Relaxed crystal structures

Cu4AgZn4Ga (P4/m), relaxed in r2SCAN+rVV10:
{"group": "P4/m", "cell": {"a": 6.7, "c": 2.895}, "sites": [["Ag", "1a", 0, 0, 0], ["Ga", "1d", 0.5, 0.5, 0.5], ["Cu", "4j", 0.3849, 0.2099, 0], ["Zn", "4k", 0.0967, 0.3252, 0.5]]}

AgAu4Zn4Ga (P4/m), relaxed in r2SCAN+rVV10:
{"group": "P4/m", "cell": {"a": 6.953, "c": 3.228}, "sites": [["Ag", "1a", 0, 0, 0], ["Ga", "1d", 0.5, 0.5, 0.5], ["Au", "4j", 0.3855, 0.1995, 0], ["Zn", "4k", 0.0963, 0.3078, 0.5]]}

V2AgZn4Ga (P4/mmm), relaxed in r2SCAN+rVV10:
{"group": "P4/mmm", "cell": {"a": 3.891, "c": 7.62}, "sites": [["V", "1a", 0, 0, 0], ["V", "1b", 0, 0, 0.5], ["Ag", "1c", 0.5, 0.5, 0], ["Ga", "1d", 0.5, 0.5, 0.5], ["Zn", "4i", 0, 0.5, 0.2516]]}
